Relaxed surfaces of YTh5 (P-3m1)

Miller indices refer to the conventional cell with roughly a = 3.5 Å, c = 34.0 Å. A slab's termination, or an adsorbate's site, needn't be the most stable one. Unless it was free, the lattice is the bulk crystal's, which may come from another functional.

A (10-14) slab (40 Th and 8 Y atoms), relaxed in LDA:
48
Lattice="3.4771 0 0 0 36.0091 0 0 0 24.1579" pbc="T T F"
Th 1.739 2.986 7.846
Y 1.739 33.047 7.805
Th 0 0.031 7.855
Th 0 5.974 7.868
Th 1.739 8.976 7.889
Th 0 11.974 7.911
Th 1.739 14.97 7.929
Y 0 29.878 7.88
Th 0 17.967 7.959
Th 1.739 20.965 7.97
Th 0 23.95 8.003
Th 1.739 26.883 7.978
Y 0 32.016 10.539
Th 0 1.954 10.622
Th 1.739 4.966 10.645
Y 1.739 28.941 10.645
Th 1.739 34.957 10.594
Th 0 7.967 10.656
Th 1.739 10.967 10.68
Th 0 13.968 10.7
Th 1.739 16.964 10.723
Th 0 19.971 10.737
Th 1.739 22.975 10.779
Th 0 25.993 10.776
Th 1.739 0.947 13.379
Th 0 3.951 13.421
Th 1.739 6.958 13.435
Th 0 33.938 13.381
Th 0 9.954 13.458
Th 1.739 12.955 13.478
Th 0 15.955 13.502
Th 1.739 18.956 13.513
Th 0 21.968 13.536
Y 1.739 30.99 13.513
Th 1.739 24.975 13.563
Y 0 27.916 13.618
Th 1.739 2.958 16.187
Th 0 5.955 16.199
Th 1.739 8.952 16.229
Th 0 11.949 16.247
Th 1.739 33.049 16.18
Th 0 35.981 16.154
Th 1.739 14.946 16.269
Th 0 17.948 16.29
Th 1.739 20.936 16.312
Th 0 23.891 16.303
Y 0 30.053 16.278
Y 1.739 26.884 16.353

A (01-18) slab (50 Th and 10 Y atoms), relaxed in LDA:
60
Lattice="3.4771 0 0 0 41.6161 0 0 0 25.4842" pbc="T T F"
Y 1.739 1.834 7.847
Th 1.739 25.999 7.836
Th 1.739 29.426 7.807
Th 1.739 32.917 7.802
Th 1.739 36.311 7.822
Y 1.739 39.825 7.818
Th 1.739 15.61 7.925
Th 1.739 19.089 7.885
Th 1.739 22.525 7.855
Th 1.739 5.375 7.961
Th 1.739 8.733 8.006
Th 1.739 12.184 7.961
Y 0 3.519 10.243
Th 0 31.184 10.212
Th 0 34.644 10.232
Th 0 38.129 10.176
Y 0 41.602 10.161
Th 0 17.373 10.312
Th 0 20.827 10.3
Th 0 24.276 10.259
Th 0 27.735 10.253
Th 0 6.988 10.386
Th 0 10.455 10.392
Th 0 13.917 10.367
Th 1.739 36.393 12.64
Th 1.739 39.829 12.622
Y 1.739 1.695 12.741
Y 1.739 5.277 12.743
Th 1.739 26.016 12.726
Th 1.739 29.48 12.71
Th 1.739 32.917 12.678
Th 1.739 12.195 12.844
Th 1.739 15.671 12.806
Th 1.739 19.109 12.774
Th 1.739 22.573 12.758
Th 1.739 8.759 12.862
Th 0 34.672 15.117
Th 0 38.134 15.093
Th 0 41.601 15.099
Y 0 3.453 15.241
Th 0 20.853 15.231
Th 0 24.312 15.225
Th 0 27.761 15.184
Th 0 31.215 15.172
Y 0 6.987 15.323
Th 0 10.459 15.308
Th 0 13.945 15.252
Th 0 17.405 15.273
Th 1.739 1.598 17.523
Th 1.739 36.404 17.523
Th 1.739 39.855 17.479
Y 1.739 5.138 17.637
Th 1.739 22.589 17.648
Th 1.739 26.063 17.629
Th 1.739 29.499 17.599
Th 1.739 32.978 17.559
Y 1.739 8.764 17.666
Th 1.739 12.277 17.663
Th 1.739 15.671 17.682
Th 1.739 19.162 17.677

A (0001) slab (10 Th and 2 Y atoms), relaxed in LDA:
12
Lattice="3.4771 0 0 -1.7385 3.0112 0 0 0 46.6537" pbc="T T F"
Y 0 2.007 7.903
Th 0 0 10.611
Th 1.739 1.004 13.411
Th 0 2.007 16.244
Th 0 0 19.078
Th 1.739 1.004 21.911
Th 0 2.007 24.743
Th 0 0 27.576
Th 1.739 1.004 30.41
Th 0 2.007 33.242
Th 0 0 36.042
Y 1.739 1.004 38.751

A (10-13) slab (40 Th and 8 Y atoms), relaxed in LDA:
48
Lattice="3.4771 0 0 1.7385 35.1167 0 0 0 27.036" pbc="T T F"
Y 3.477 30.715 7.966
Th 1.739 27.848 8.22
Th 3.477 24.91 8.514
Th 1.739 21.931 8.719
Th 3.477 18.952 8.946
Th 1.739 15.965 9.149
Th 3.477 12.982 9.361
Th 1.739 9.987 9.572
Th 3.477 7.004 9.783
Th 1.739 4.007 10.005
Th 3.477 1.069 10.214
Y 3.477 33.166 10.444
Y 1.739 30.12 10.743
Th 3.477 27.169 11.088
Th 1.739 24.165 11.351
Th 3.477 21.173 11.561
Th 1.739 18.177 11.778
Th 3.477 15.187 11.991
Th 1.739 12.196 12.198
Th 3.477 9.205 12.412
Th 1.739 6.211 12.625
Th 3.477 3.207 12.852
Th 1.739 0.218 13.063
Y 1.739 32.4 13.326
Y 3.477 29.312 13.71
Th 1.739 26.378 13.973
Th 3.477 23.389 14.184
Th 1.739 20.385 14.411
Th 3.477 17.391 14.623
Th 1.739 14.4 14.838
Th 3.477 11.408 15.045
Th 1.739 8.419 15.258
Th 3.477 5.423 15.475
Th 1.739 2.431 15.685
Th 1.739 34.543 15.948
Y 3.477 31.593 16.293
Y 1.739 28.547 16.592
Th 3.477 25.526 16.822
Th 1.739 22.589 17.031
Th 3.477 19.592 17.253
Th 1.739 16.609 17.464
Th 3.477 13.614 17.675
Th 1.739 10.63 17.887
Th 3.477 7.644 18.09
Th 1.739 4.665 18.317
Th 3.477 1.686 18.522
Th 3.477 33.864 18.816
Y 1.739 30.997 19.07

A (10-16) slab (40 Th and 8 Y atoms), relaxed in LDA with the first 24 atoms held:
48
Lattice="3.4771 0 0 0 38.4449 0 0 0 28.4325" pbc="T T F"
Th 1.739 8.265 11.78
Th 0 27.493 11.783
Th 0 11.232 12.222
Th 1.739 30.436 12.213
Y 0 33.391 12.649
Th 1.739 14.201 12.666
Th 0 17.168 13.109
Y 1.739 36.423 13.126
Th 0 0.933 13.562
Th 1.739 20.137 13.552
Th 1.739 3.876 13.992
Th 0 23.104 13.995
Th 0 6.85 14.438
Th 1.739 26.078 14.441
Th 1.739 9.817 14.88
Th 0 29.021 14.871
Th 0 12.786 15.324
Y 1.739 31.976 15.307
Th 1.739 15.753 15.767
Y 0 35.008 15.784
Th 0 18.722 16.21
Th 1.739 37.963 16.22
Th 0 2.461 16.65
Th 1.739 21.689 16.653
Y 1.739 0.926 7.952
Th 0 3.767 8.35
Th 1.739 6.674 8.787
Th 0 9.662 9.177
Th 1.739 12.62 9.626
Th 0 15.592 10.068
Y 0 37.816 10.446
Th 1.739 18.563 10.51
Th 1.739 2.271 10.927
Th 0 21.53 10.953
Th 0 5.254 11.387
Th 1.739 24.514 11.398
Th 1.739 5.44 17.035
Th 0 24.7 17.046
Th 0 8.424 17.48
Th 1.739 27.683 17.505
Th 1.739 11.391 17.923
Y 0 30.583 17.987
Th 0 14.362 18.364
Th 1.739 17.334 18.807
Th 0 20.292 19.256
Th 1.739 23.28 19.645
Th 0 26.186 20.083
Y 1.739 29.028 20.48

A (01-19) slab (50 Th and 10 Y atoms), relaxed in LDA:
60
Lattice="3.4771 0 0 -1.7385 43.4287 0 0 0 27.143" pbc="T T F"
Y 0.007 26.439 7.808
Th 0.012 23.07 7.989
Th 0 19.683 8.174
Th 0.002 16.219 8.366
Th -0.003 12.804 8.58
Th 0.005 9.348 8.783
Th -0.005 5.911 9.003
Th -0.002 2.438 9.235
Th 1.738 42.436 9.463
Th 1.736 38.986 9.74
Th 1.728 35.648 9.87
Y 1.742 32.086 9.977
Y 1.746 28.439 10.069
Th 1.746 25.003 10.259
Th 1.742 21.554 10.493
Th 1.74 18.1 10.68
Th 1.738 14.673 10.902
Th 1.74 11.222 11.094
Th 1.739 7.785 11.314
Th 1.736 4.332 11.518
Th 1.735 0.881 11.762
Th -0.004 40.858 12.003
Th -0.006 37.375 12.227
Y -0.002 33.927 12.253
Y 0.005 30.395 12.39
Th 0.008 26.881 12.583
Th 0.004 23.448 12.813
Th 0.004 19.981 13.043
Th 0 16.549 13.268
Th 0 13.095 13.463
Th 0 9.663 13.68
Th 0 6.209 13.875
Th -0.004 2.777 14.1
Th 1.735 42.739 14.331
Th 1.731 39.306 14.56
Y 1.734 35.791 14.753
Th 1.744 28.812 14.916
Y 1.741 32.26 14.89
Th 1.743 25.329 15.14
Th 1.742 21.877 15.381
Th 1.741 18.426 15.625
Th 1.738 14.973 15.829
Th 1.738 11.536 16.049
Th 1.739 8.085 16.241
Th 1.737 4.658 16.463
Th 1.735 1.204 16.65
Th -0.007 41.183 16.884
Y -0.007 37.748 17.074
Y -0.004 34.101 17.166
Th 0.011 30.539 17.273
Th 0.003 27.201 17.403
Th 0 23.751 17.68
Th 0.002 20.321 17.908
Th 0.005 16.847 18.14
Th -0.005 13.41 18.36
Th 0.003 9.954 18.563
Th -0.002 6.539 18.777
Th 0 3.075 18.969
Th 1.727 43.117 19.154
Y 1.732 39.748 19.335

A (01-17) slab (50 Th and 10 Y atoms), relaxed in LDA:
60
Lattice="3.4771 0 0 -1.7385 39.9486 0 0 0 28.1965" pbc="T T F"
Th 1.739 16.363 7.974
Th 1.739 19.715 8.144
Th 1.739 23.111 8.327
Th 1.739 26.548 8.525
Th 1.739 29.906 8.731
Y 1.739 33.376 8.911
Y 1.739 36.963 9.116
Th 0 0.527 9.41
Th 0 3.885 9.614
Th 0 7.314 9.76
Th 0 10.757 9.936
Th 0 14.269 9.991
Th 0 17.832 10.442
Th 0 21.268 10.658
Th 0 24.681 10.85
Th 0 28.104 11.06
Th 0 31.571 11.189
Y 0 35.019 11.349
Y 0 38.506 11.588
Th 1.739 2.011 11.902
Th 1.739 5.462 12.097
Th 1.739 8.917 12.25
Th 1.739 12.408 12.374
Th 1.739 15.85 12.612
Th 1.739 19.389 13.004
Th 1.739 22.84 13.249
Th 1.739 26.259 13.429
Th 1.739 29.713 13.563
Th 1.739 33.134 13.724
Y 1.739 36.587 14.023
Y 0 0.184 14.174
Th 0 3.637 14.473
Th 0 7.058 14.633
Th 0 10.512 14.767
Th 0 13.931 14.948
Th 0 17.382 15.193
Th 0 20.921 15.584
Th 0 24.363 15.823
Th 0 27.854 15.946
Th 0 31.309 16.1
Th 0 34.76 16.294
Y 0 38.214 16.609
Y 1.739 1.751 16.848
Th 1.739 5.2 17.007
Th 1.739 8.667 17.137
Th 1.739 12.09 17.347
Th 1.739 15.503 17.539
Th 1.739 18.939 17.754
Th 1.739 22.502 18.205
Th 1.739 26.013 18.26
Th 1.739 29.457 18.437
Th 1.739 32.886 18.583
Th 1.739 36.244 18.787
Y 1.739 39.757 19.081
Y 0 3.395 19.286
Th 0 6.865 19.465
Th 0 10.223 19.672
Th 0 13.66 19.869
Th 0 17.056 20.053
Th 0 20.408 20.223

A (01-16) slab (40 Th and 8 Y atoms), relaxed in LDA:
48
Lattice="3.4771 0 0 0 38.4449 0 0 0 25.8155" pbc="T T F"
Th 0 28.546 7.957
Th 1.739 9.37 8.152
Th 0 31.828 8.297
Th 1.739 12.657 8.453
Th 1.739 16.047 8.848
Y 0 35.248 8.765
Y 0 0.34 9.202
Th 1.739 19.439 9.197
Th 1.739 22.873 9.544
Th 0 3.831 9.676
Th 1.739 26.302 9.762
Th 0 7.136 9.989
Th 1.739 29.911 10.506
Th 0 10.721 10.709
Th 1.739 33.32 10.886
Th 0 14.099 11.054
Y 1.739 36.719 11.28
Th 0 17.5 11.427
Y 1.739 1.762 11.749
Th 0 20.92 11.743
Th 0 24.379 12.066
Th 1.739 5.173 12.265
Th 0 27.757 12.424
Th 1.739 8.566 12.672
Th 0 31.294 13.143
Th 1.739 12.103 13.392
Th 0 34.687 13.55
Th 1.739 15.481 13.749
Th 1.739 18.94 14.073
Y 0 38.098 14.066
Th 1.739 22.36 14.389
Y 0 3.141 14.535
Th 1.739 25.761 14.762
Th 0 6.54 14.929
Th 1.739 29.139 15.106
Th 0 9.949 15.31
Th 1.739 32.724 15.826
Th 0 13.558 16.053
Th 1.739 36.029 16.139
Th 0 16.987 16.271
Y 1.739 1.075 16.613
Th 0 20.421 16.619
Th 0 23.813 16.967
Y 1.739 4.612 17.051
Th 0 27.203 17.363
Th 1.739 8.032 17.518
Th 0 30.49 17.664
Th 1.739 11.315 17.859

A (10-11) slab (40 Th and 8 Y atoms), relaxed in LDA:
48
Lattice="3.4771 0 0 1.7385 34.0682 0 0 0 31.371" pbc="T T F"
Th 3.477 29.4 8.128
Th 1.739 26.635 8.71
Th 3.477 23.788 9.527
Y 3.477 32.063 10.13
Th 1.739 20.879 10.224
Th 3.477 17.985 10.941
Th 1.739 29.307 11.021
Th 1.739 15.078 11.636
Th 3.477 26.429 11.671
Y 1.739 0.738 12.309
Th 3.477 12.167 12.355
Th 1.739 23.505 12.446
Th 1.739 9.26 13.058
Y 1.739 31.965 13.057
Th 3.477 20.609 13.153
Th 3.477 6.336 13.796
Th 1.739 17.702 13.869
Th 3.477 29.044 13.955
Th 1.739 3.473 14.432
Th 3.477 14.794 14.562
Th 1.739 26.148 14.621
Y 3.477 0.576 15.215
Th 1.739 11.886 15.284
Th 3.477 23.234 15.386
Th 3.477 8.971 15.985
Th 1.739 20.32 16.087
Y 3.477 31.629 16.156
Th 1.739 6.057 16.75
Th 3.477 17.411 16.809
Th 1.739 28.732 16.939
Th 3.477 3.161 17.416
Th 1.739 14.503 17.502
Th 3.477 25.869 17.574
Th 3.477 11.596 18.218
Y 1.739 0.24 18.314
Th 1.739 22.945 18.313
Th 1.739 8.701 18.925
Th 3.477 20.038 19.016
Y 1.739 31.468 19.062
Th 3.477 5.776 19.7
Th 1.739 17.127 19.735
Th 1.739 2.898 20.35
Th 3.477 14.22 20.43
Th 1.739 11.326 21.146
Y 3.477 0.142 21.241
Th 3.477 8.417 21.844
Th 1.739 5.57 22.661
Th 3.477 2.806 23.243

A (10-12) slab (40 Th and 8 Y atoms), relaxed in LDA with the first 22 atoms held:
48
Lattice="3.4771 0 0 0 34.4651 0 0 0 29.4664" pbc="T T F"
Th 1.739 5.025 12.263
Th 0 22.264 12.264
Th 0 2.093 12.762
Th 1.739 19.305 12.758
Th 0 16.345 13.252
Y 1.739 33.613 13.258
Th 1.739 13.385 13.746
Y 0 30.581 13.74
Th 0 10.424 14.24
Th 1.739 27.636 14.237
Th 1.739 7.465 14.735
Th 0 24.705 14.736
Th 0 4.499 15.227
Th 1.739 21.738 15.229
Th 1.739 1.567 15.727
Th 0 18.779 15.723
Th 1.739 15.818 16.217
Y 0 33.087 16.223
Th 0 12.859 16.711
Y 1.739 30.055 16.705
Th 1.739 9.898 17.205
Th 0 27.11 17.202
Y 0 31.499 8.003
Th 1.739 28.66 8.422
Th 0 25.752 8.941
Th 1.739 22.786 9.372
Th 0 19.829 9.865
Th 1.739 16.866 10.35
Y 0 34.034 10.35
Th 0 13.907 10.845
Y 1.739 31.147 10.781
Th 1.739 10.946 11.341
Th 0 28.21 11.319
Th 0 7.983 11.827
Th 1.739 25.222 11.822
Th 0 6.948 17.65
Th 1.739 24.186 17.638
Th 0 21.216 18.133
Th 1.739 3.969 18.156
Th 0 1.012 18.588
Th 1.739 18.258 18.622
Th 0 15.297 19.118
Y 1.739 32.636 19.156
Th 1.739 12.327 19.608
Th 0 9.365 20.094
Th 1.739 6.396 20.536
Th 0 3.467 21.082
Th 1.739 0.635 21.444

A (01-19) slab (50 Th and 10 Y atoms), relaxed in LDA:
60
Lattice="3.4771 0 0 -1.7385 43.4287 0 0 0 27.1888" pbc="T T F"
Th -0.002 13.26 8.005
Th -0.003 9.901 8.136
Th -0.003 6.499 8.351
Th -0.002 3.076 8.574
Th 1.737 43.154 8.713
Y 1.738 39.623 8.786
Y 1.743 36.009 8.954
Th 1.742 32.514 9.157
Th 1.743 29.069 9.389
Th 1.742 25.648 9.592
Th 1.737 22.23 9.813
Th 1.738 18.782 10.02
Th 1.737 15.345 10.053
Th 1.736 11.775 10.454
Th 1.735 8.357 10.657
Th 1.736 4.916 10.877
Th 1.737 1.464 11.048
Y -0.002 41.431 11.091
Y 0.004 37.919 11.193
Th 0.003 34.465 11.407
Th 0.004 30.993 11.65
Th 0.004 27.498 11.918
Th 0.001 24.073 12.125
Th -0.001 20.631 12.314
Th -0.001 17.139 12.455
Th -0.002 13.715 12.644
Th -0.003 10.227 13.002
Th -0.004 6.786 13.231
Th -0.002 3.363 13.433
Y 1.735 43.326 13.497
Y 1.742 39.774 13.691
Th 1.741 36.307 13.756
Th 1.742 32.884 13.958
Th 1.741 29.444 14.187
Th 1.74 25.956 14.545
Th 1.739 22.531 14.733
Th 1.739 19.039 14.875
Th 1.737 15.597 15.063
Th 1.735 12.172 15.271
Th 1.735 8.678 15.539
Th 1.735 5.206 15.782
Y 1.735 1.752 15.996
Th 0.002 38.207 16.141
Y 0.002 41.668 16.098
Th 0.003 34.754 16.312
Th 0.003 31.314 16.532
Th 0.002 27.895 16.734
Th 0.002 24.325 17.136
Th 0.001 20.888 17.169
Th 0.001 17.44 17.376
Th -0.003 14.022 17.597
Th -0.004 10.601 17.8
Th -0.004 7.157 18.032
Y -0.004 3.661 18.235
Y 0 0.047 18.403
Th 1.74 39.945 18.476
Th 1.74 36.595 18.615
Th 1.741 33.171 18.838
Th 1.742 29.769 19.053
Th 1.74 26.41 19.183
